Relaxed point defects in Ga7Te10 (R32)

Each is one defect in a periodic cell, named by the atoms that it adds and removes. Nearby atoms may have rearranged, and its site needn't be the most stable one. Unless it was free, the lattice is the bulk crystal's, which may come from another functional.

One interstitial Fe atom (FeGa28Te40, charge +2, atomic moments summing to 3.6 μB), loosely relaxed in r2SCAN+rVV10:
69
Lattice="-7.1944 -12.461 0 -14.3887 0 0 0 -8.3073 -11.9242" pbc="T T T"
Te -14.482 -16.634 -11.905
Te -5.918 -8.329 -11.901
Te -4.493 -15.541 -11.374
Te -10.854 -17.895 -10.871
Te -17.297 -19.132 -10.793
Ga -14.653 -19.053 -10.763
Ga -12.243 -15.633 -10.827
Te -15.141 -12.892 -10.769
Ga -14.408 -8.459 -10.785
Ga -8.498 -16.723 -10.588
Ga -16.335 -15.257 -10.61
Ga -10.219 -9.319 -10.458
Ga -2.975 -11.471 -10.445
Te -21.058 -18.465 -9.773
Te -12.623 -10.096 -9.664
Te -2.394 -9.015 -9.646
Te -8.485 -14.536 -9.155
Fe -5.799 -14.981 -8.948
Te -8.429 -10.353 -8.939
Te -4.745 -12.456 -8.741
Te -12.572 -14.878 -8.277
Te -6.539 -6.583 -8.256
Te -16.621 -15.964 -8.064
Ga -10.179 -15.641 -7.447
Ga -8.407 -8.278 -7.437
Ga -17.226 -13.505 -7.3
Ga -14.62 -5.94 -7.233
Ga -14.188 -16.677 -7.113
Ga -16.314 -9.708 -7.098
Ga -12.148 -9.325 -7.149
Te -10.768 -7.068 -7.121
Te -2.874 -5.808 -7.088
Te -15.04 -12.039 -7.039
Te -20.318 -16.321 -6.497
Te -4.256 -9.288 -6.058
Te -14.336 -8.265 -6.009
Te -7.18 -12.385 -5.91
Te -11.456 -11.507 -5.944
Te -10.049 -14.955 -4.887
Ga -7.402 -14.792 -4.864
Te -17.952 -13.694 -4.771
Ga -4.943 -11.425 -4.777
Ga -9.197 -11.027 -4.79
Te -7.925 -8.702 -4.842
Ga -7.087 -4.219 -4.643
Ga -15.559 -12.51 -4.45
Ga -10.156 -7.277 -4.526
Ga -2.973 -5.147 -4.49
Te -13.718 -14.248 -3.651
Te -9.546 -4.816 -3.749
Te -5.333 -5.99 -3.592
Te -15.592 -10.423 -2.973
Te -11.952 -8.31 -3.007
Te -15.517 -6.165 -3.027
Te -9.579 -11.858 -2.283
Te -5.405 -10.698 -2.262
Te -13.752 -2.453 -2.342
Ga -17.386 -11.467 -1.458
Ga -10.172 -9.394 -1.524
Ga -15.616 -4.141 -1.454
Ga -7.16 -12.49 -1.326
Te -7.948 -7.924 -1.204
Ga -9.213 -5.587 -1.222
Ga -7.444 -1.73 -1.156
Ga -5.082 -5.176 -1.064
Te -3.618 -2.973 -1.091
Te -10.087 -1.653 -1.116
Te -11.448 -5.126 -0.001
Te -7.279 -4.153 -0.034

One interstitial Fe atom (FeGa28Te40, charge +4, atomic moments summing to 3.6 μB), loosely relaxed in r2SCAN+rVV10:
69
Lattice="-7.1944 -12.461 0 -14.3887 0 0 0 -8.3073 -11.9242" pbc="T T T"
Te -14.456 -16.661 -11.91
Te -4.395 -15.512 -11.644
Te -6.443 -8.838 -10.993
Te -10.881 -17.975 -10.929
Te -17.422 -19.066 -10.795
Ga -12.202 -15.677 -10.816
Te -15.112 -12.881 -10.771
Ga -14.54 -8.226 -10.821
Ga -14.788 -18.936 -10.615
Ga -8.524 -16.784 -10.577
Ga -16.315 -15.218 -10.647
Ga -2.903 -11.39 -10.486
Ga -10.45 -9.228 -10.532
Fe -6.036 -14.14 -10.035
Te -12.809 -10.005 -9.765
Te -21.041 -18.384 -9.661
Te -2.413 -8.963 -9.611
Te -8.559 -14.581 -9.173
Te -8.531 -10.201 -8.919
Te -4.686 -12.293 -8.793
Te -12.493 -14.861 -8.282
Te -6.529 -6.393 -8.171
Te -16.701 -15.955 -8.132
Ga -10.144 -15.726 -7.387
Ga -8.392 -8.023 -7.362
Ga -17.267 -13.525 -7.326
Ga -12.202 -9.173 -7.31
Ga -14.272 -16.452 -7.077
Ga -16.287 -9.765 -7.098
Te -10.79 -6.942 -7.141
Ga -14.593 -5.953 -7.084
Te -2.843 -5.884 -7.065
Te -15.032 -12.104 -7.018
Te -10.632 -11.305 -6.933
Te -20.287 -16.572 -6.073
Te -4.206 -9.314 -6.018
Te -14.316 -8.377 -5.952
Te -7.061 -12.522 -5.938
Te -10.045 -14.966 -4.865
Ga -8.947 -11.006 -4.903
Te -7.864 -8.614 -4.852
Ga -7.394 -14.909 -4.779
Te -17.942 -13.739 -4.779
Ga -4.903 -11.465 -4.776
Ga -7.115 -4.113 -4.608
Ga -10.174 -7.249 -4.547
Ga -2.967 -5.16 -4.499
Ga -15.591 -12.524 -4.427
Te -5.369 -5.947 -3.718
Te -9.551 -4.801 -3.717
Te -13.72 -14.177 -3.497
Te -11.967 -8.377 -3.114
Te -15.537 -10.494 -2.86
Te -15.655 -6.236 -2.914
Te -9.678 -11.826 -2.499
Te -5.436 -10.727 -2.289
Te -13.769 -2.403 -2.254
Ga -10.195 -9.398 -1.577
Ga -17.429 -11.498 -1.457
Ga -15.6 -4.133 -1.453
Ga -7.297 -12.446 -1.365
Ga -4.946 -5.133 -1.261
Te -7.941 -8.025 -1.208
Ga -9.25 -5.726 -1.245
Te -3.586 -2.891 -1.118
Ga -7.556 -1.804 -1.068
Te -10.178 -1.718 -1.1
Te -11.508 -5.204 -0.117
Te -7.227 -4.324 -0.121

One interstitial Fe atom (FeGa28Te40, atomic moments summing to 3.5 μB), relaxed in r2SCAN+rVV10:
69
Lattice="-7.1944 -12.461 0 -14.3887 0 0 0 -8.3073 -11.9242" pbc="T T T"
Te -14.447 -16.623 -11.883
Te -5.917 -8.325 -11.9
Te -4.448 -15.556 -11.449
Te -17.296 -19.129 -10.77
Ga -14.646 -19.039 -10.76
Te -10.804 -17.851 -10.825
Ga -12.225 -15.613 -10.771
Te -15.126 -12.882 -10.753
Ga -14.42 -8.427 -10.749
Ga -8.428 -16.677 -10.581
Ga -16.336 -15.229 -10.624
Ga -3.051 -11.517 -10.485
Ga -10.222 -9.321 -10.471
Te -20.998 -18.44 -9.779
Te -12.628 -10.098 -9.673
Te -2.406 -9.028 -9.679
Te -8.416 -14.535 -9.141
Fe -5.765 -15.061 -8.95
Te -8.444 -10.347 -8.936
Te -4.769 -12.535 -8.733
Te -12.576 -14.874 -8.239
Te -6.54 -6.588 -8.247
Te -16.662 -15.995 -8.089
Ga -10.12 -15.577 -7.402
Ga -8.407 -8.286 -7.415
Ga -17.261 -13.536 -7.297
Ga -14.631 -5.92 -7.253
Ga -12.174 -9.33 -7.153
Ga -14.222 -16.662 -7.145
Te -15.076 -12.046 -7.078
Ga -16.339 -9.711 -7.149
Te -10.775 -7.08 -7.134
Te -2.874 -5.796 -7.127
Te -20.321 -16.363 -6.443
Te -4.219 -9.279 -5.982
Te -14.367 -8.272 -6.039
Te -7.197 -12.407 -5.929
Te -11.457 -11.503 -5.943
Ga -7.437 -14.826 -4.87
Te -10.085 -14.956 -4.772
Ga -4.961 -11.455 -4.789
Ga -9.188 -11.047 -4.78
Te -7.935 -8.705 -4.815
Te -17.953 -13.711 -4.735
Ga -7.091 -4.223 -4.678
Ga -15.573 -12.498 -4.478
Ga -10.158 -7.272 -4.528
Ga -2.991 -5.146 -4.521
Te -13.734 -14.251 -3.674
Te -9.535 -4.814 -3.742
Te -5.349 -5.974 -3.609
Te -15.59 -10.433 -2.957
Te -11.94 -8.318 -3.006
Te -15.561 -6.161 -3.018
Te -9.57 -11.833 -2.26
Te -5.423 -10.721 -2.264
Te -13.757 -2.446 -2.349
Ga -10.163 -9.367 -1.49
Ga -17.394 -11.453 -1.447
Ga -15.619 -4.131 -1.439
Ga -7.162 -12.513 -1.288
Te -7.932 -7.914 -1.23
Ga -9.194 -5.569 -1.199
Te -3.603 -2.938 -1.198
Ga -7.434 -1.732 -1.171
Ga -5.035 -5.161 -1.08
Te -10.083 -1.642 -1.134
Te -11.48 -5.137 -0.049
Te -7.244 -4.135 -0.032

One interstitial Fe atom (FeGa28Te40, charge -2), loosely relaxed in r2SCAN+rVV10:
69
Lattice="-7.1944 -12.461 0 -14.3887 0 0 0 -8.3073 -11.9242" pbc="T T T"
Te -14.306 -16.62 -11.899
Te -17.258 -19.093 -10.857
Ga -14.616 -19.038 -10.824
Te -10.851 -18.18 -10.815
Ga -16.273 -15.182 -10.786
Te -15.026 -12.833 -10.838
Ga -12.006 -15.745 -10.74
Ga -0.257 -7.903 -10.736
Ga -2.786 -11.249 -10.447
Ga -10.377 -9.265 -10.442
Ga -8.346 -16.659 -10.196
Te -20.557 -18.212 -9.791
Te -12.849 -9.818 -9.697
Fe -8.796 -18.812 -9.397
Te -2.594 -8.78 -9.355
Te -8.534 -14.39 -8.991
Te -4.634 -12.32 -8.976
Te -8.537 -10.323 -8.988
Te -16.751 -15.947 -8.253
Te -12.667 -14.845 -8.301
Te -6.615 -6.574 -8.276
Ga -17.3 -13.471 -7.466
Ga -10.241 -15.509 -7.446
Ga -8.463 -8.272 -7.445
Ga -14.677 -6.054 -7.417
Te -3.081 -5.699 -7.331
Ga -14.353 -16.615 -7.233
Ga -12.265 -9.292 -7.147
Te -10.801 -7.066 -7.071
Te -15.069 -12.076 -7.045
Ga -16.333 -9.742 -6.975
Te -20.454 -16.69 -6.106
Te -11.424 -11.513 -6.067
Te -7.174 -12.474 -5.98
Te -14.387 -8.297 -5.894
Te -4.188 -9.273 -5.765
Ga -7.468 -14.904 -4.888
Te -17.994 -13.744 -4.893
Ga -9.167 -11.07 -4.87
Te -7.903 -8.739 -4.867
Te -10.113 -14.981 -4.836
Ga -5.024 -11.494 -4.764
Ga -7.135 -4.205 -4.762
Ga -2.87 -5.204 -4.66
Ga -15.629 -12.563 -4.488
Ga -10.133 -7.327 -4.5
Te -13.802 -14.28 -3.658
Te -5.327 -5.891 -3.742
Te -9.508 -4.875 -3.71
Te -15.596 -10.498 -2.964
Te -11.901 -8.39 -2.999
Te -15.6 -6.225 -2.962
Te -9.588 -11.814 -2.355
Te -13.769 -2.399 -2.346
Te -5.462 -10.789 -2.243
Ga -17.423 -11.523 -1.487
Ga -15.586 -4.118 -1.501
Ga -10.125 -9.387 -1.405
Ga -7.263 -12.505 -1.224
Ga -9.117 -5.651 -1.171
Ga -4.909 -5.126 -1.203
Te -3.525 -2.86 -1.121
Ga -7.482 -1.816 -1.121
Te -10.136 -1.701 -1.086
Te -7.922 -7.981 -0.979
Te -11.426 -5.227 -0.087
Te -7.155 -4.224 -0.051
Te -18.561 -7.299 -0.002
Te -5.938 -0.056 -0.045

One interstitial Fe atom (FeGa28Te40, charge -1, atomic moments summing to 1.3 μB), loosely relaxed in r2SCAN+rVV10:
69
Lattice="-7.1944 -12.461 0 -14.3887 0 0 0 -8.3073 -11.9242" pbc="T T T"
Te -14.417 -16.621 -11.886
Te -11.5 -13.279 -11.922
Te -4.287 -15.645 -11.846
Te -17.296 -19.126 -10.814
Ga -14.642 -19.02 -10.783
Ga -12.205 -15.616 -10.789
Ga -16.37 -15.214 -10.758
Te -15.112 -12.869 -10.787
Te -10.759 -18.08 -10.745
Ga -14.383 -8.277 -10.69
Ga -8.44 -16.727 -10.518
Ga -2.947 -11.449 -10.459
Ga -10.237 -9.311 -10.469
Te -2.362 -8.986 -9.651
Te -20.962 -18.367 -9.612
Te -12.645 -10.041 -9.649
Te -8.539 -14.581 -9.074
Te -4.747 -12.458 -8.933
Te -8.463 -10.355 -8.942
Te -12.647 -14.883 -8.258
Te -6.596 -6.544 -8.251
Te -16.765 -15.963 -8.211
Ga -10.237 -15.636 -7.474
Ga -17.33 -13.498 -7.437
Ga -8.421 -8.282 -7.423
Ga -14.366 -16.606 -7.199
Te -15.096 -12.069 -7.079
Ga -16.336 -9.722 -7.116
Ga -12.194 -9.3 -7.114
Te -10.784 -7.069 -7.061
Ga -14.648 -5.917 -7.1
Te -2.9 -5.809 -7.072
Te -20.345 -16.568 -6.018
Te -7.203 -12.462 -5.964
Te -4.246 -9.285 -5.999
Te -14.386 -8.312 -5.953
Te -11.49 -11.444 -5.848
Te -10.103 -14.952 -4.874
Te -17.976 -13.706 -4.86
Ga -7.463 -14.853 -4.808
Ga -4.997 -11.466 -4.83
Ga -9.151 -11.044 -4.811
Te -7.908 -8.703 -4.833
Ga -7.157 -4.139 -4.74
Ga -15.611 -12.495 -4.493
Ga -10.112 -7.247 -4.46
Ga -3.013 -5.135 -4.499
Te -13.764 -14.21 -3.675
Te -5.416 -5.885 -3.693
Te -9.536 -4.77 -3.735
Te -15.61 -10.409 -3.001
Te -15.624 -6.168 -2.962
Te -11.82 -8.166 -2.775
Te -9.557 -11.858 -2.294
Te -5.398 -10.736 -2.304
Te -13.767 -2.382 -2.285
Ga -17.377 -11.486 -1.481
Ga -10.024 -9.443 -1.408
Ga -15.602 -4.102 -1.449
Ga -7.166 -12.442 -1.238
Te -7.716 -8.059 -1.168
Ga -9.152 -5.556 -1.209
Ga -4.996 -5.173 -1.151
Te -3.586 -2.92 -1.123
Ga -7.443 -1.771 -1.147
Te -10.093 -1.662 -1.125
Fe -10.183 -7.352 -0.092
Te -13.135 -12.458 -0.032
Te -7.19 -4.17 -0.049

One interstitial Fe atom (FeGa28Te40, charge +1, atomic moments summing to 2.9 μB), relaxed in r2SCAN+rVV10:
69
Lattice="-7.1944 -12.461 0 -14.3887 0 0 0 -8.3073 -11.9242" pbc="T T T"
Te -14.465 -16.634 -11.902
Te -5.922 -8.321 -11.907
Te -4.481 -15.588 -11.447
Te -17.294 -19.132 -10.783
Ga -14.646 -19.042 -10.759
Te -10.819 -17.856 -10.848
Ga -12.238 -15.617 -10.813
Te -15.142 -12.902 -10.78
Ga -14.405 -8.408 -10.745
Ga -8.449 -16.682 -10.57
Ga -16.363 -15.256 -10.648
Ga -10.223 -9.322 -10.461
Ga -3.005 -11.492 -10.425
Te -21.009 -18.416 -9.749
Te -12.627 -10.091 -9.668
Te -2.385 -9.021 -9.664
Te -8.414 -14.537 -9.115
Fe -5.755 -15.061 -8.933
Te -8.429 -10.342 -8.937
Te -4.786 -12.508 -8.767
Te -12.563 -14.882 -8.264
Te -6.528 -6.579 -8.252
Te -16.651 -15.979 -8.098
Ga -10.141 -15.61 -7.452
Ga -8.401 -8.27 -7.431
Ga -17.272 -13.523 -7.322
Ga -12.163 -9.324 -7.151
Ga -14.621 -5.931 -7.215
Ga -14.217 -16.657 -7.146
Te -15.084 -12.045 -7.057
Ga -16.328 -9.7 -7.119
Te -10.769 -7.073 -7.121
Te -2.877 -5.796 -7.087
Te -20.303 -16.381 -6.417
Te -4.234 -9.277 -6.005
Te -14.348 -8.276 -6.007
Te -7.19 -12.404 -5.925
Te -11.45 -11.5 -5.948
Te -10.058 -14.949 -4.865
Ga -7.41 -14.819 -4.871
Te -17.959 -13.698 -4.774
Ga -4.963 -11.437 -4.787
Ga -9.185 -11.046 -4.785
Te -7.931 -8.708 -4.837
Ga -7.091 -4.212 -4.677
Ga -15.577 -12.506 -4.466
Ga -10.154 -7.274 -4.525
Ga -2.981 -5.135 -4.498
Te -9.539 -4.81 -3.753
Te -13.738 -14.245 -3.662
Te -5.345 -5.965 -3.609
Te -15.597 -10.428 -2.971
Te -11.944 -8.322 -3.013
Te -15.549 -6.168 -3.013
Te -9.569 -11.841 -2.266
Te -5.418 -10.714 -2.266
Te -13.768 -2.446 -2.339
Ga -17.395 -11.458 -1.451
Ga -10.165 -9.378 -1.505
Ga -15.627 -4.135 -1.448
Ga -7.161 -12.499 -1.287
Te -7.94 -7.913 -1.203
Ga -9.208 -5.573 -1.217
Ga -7.439 -1.736 -1.156
Ga -5.041 -5.196 -1.069
Te -3.616 -2.963 -1.099
Te -10.086 -1.645 -1.12
Te -11.478 -5.129 -0.054
Te -7.253 -4.159 -0.05

One interstitial Fe atom (FeGa28Te40, charge +3, atomic moments summing to 4.2 μB), loosely relaxed in r2SCAN+rVV10:
69
Lattice="-7.1944 -12.461 0 -14.3887 0 0 0 -8.3073 -11.9242" pbc="T T T"
Te -14.501 -16.646 -11.912
Te -6.125 -8.591 -11.473
Te -4.513 -15.533 -11.34
Te -10.883 -17.943 -10.91
Te -17.372 -19.114 -10.782
Ga -12.244 -15.666 -10.836
Te -15.126 -12.903 -10.769
Ga -14.483 -8.412 -10.828
Ga -14.734 -19.006 -10.724
Ga -8.539 -16.751 -10.6
Ga -16.346 -15.252 -10.606
Ga -10.31 -9.292 -10.483
Ga -2.952 -11.483 -10.43
Te -21.081 -18.462 -9.782
Te -12.701 -10.058 -9.7
Te -2.409 -9.027 -9.621
Te -8.485 -14.567 -9.169
Fe -5.784 -14.941 -8.921
Te -8.497 -10.331 -8.91
Te -4.718 -12.433 -8.705
Te -12.546 -14.896 -8.289
Te -6.53 -6.528 -8.25
Te -16.607 -15.942 -8.054
Ga -10.161 -15.667 -7.449
Ga -8.387 -8.194 -7.417
Ga -17.182 -13.484 -7.28
Ga -12.166 -9.212 -7.223
Ga -14.622 -5.944 -7.235
Ga -14.183 -16.631 -7.068
Ga -16.284 -9.723 -7.081
Te -10.744 -6.991 -7.139
Te -2.872 -5.83 -7.074
Te -14.985 -12.033 -6.995
Te -20.31 -16.337 -6.492
Te -11.012 -11.441 -6.486
Te -4.209 -9.287 -6.015
Te -14.313 -8.268 -5.985
Te -7.115 -12.4 -5.921
Te -10.047 -14.948 -4.899
Ga -7.404 -14.807 -4.872
Te -7.869 -8.647 -4.851
Te -17.93 -13.699 -4.756
Ga -4.907 -11.43 -4.758
Ga -9.076 -10.99 -4.809
Ga -7.067 -4.205 -4.596
Ga -10.136 -7.253 -4.542
Ga -2.967 -5.141 -4.481
Ga -15.551 -12.517 -4.418
Te -9.537 -4.801 -3.728
Te -13.7 -14.224 -3.589
Te -5.322 -5.982 -3.566
Te -11.945 -8.4 -3.123
Te -15.505 -6.16 -3.033
Te -15.545 -10.461 -2.895
Te -9.642 -11.848 -2.369
Te -5.426 -10.701 -2.262
Te -13.772 -2.456 -2.347
Ga -10.183 -9.39 -1.553
Ga -7.22 -12.497 -1.373
Ga -17.412 -11.478 -1.448
Ga -15.627 -4.147 -1.45
Te -7.957 -7.954 -1.211
Ga -9.234 -5.628 -1.217
Te -3.623 -2.963 -1.065
Ga -7.509 -1.78 -1.146
Te -10.148 -1.673 -1.109
Ga -5.069 -5.175 -1.041
Te -11.509 -5.174 -0.074
Te -7.305 -4.196 -0.038
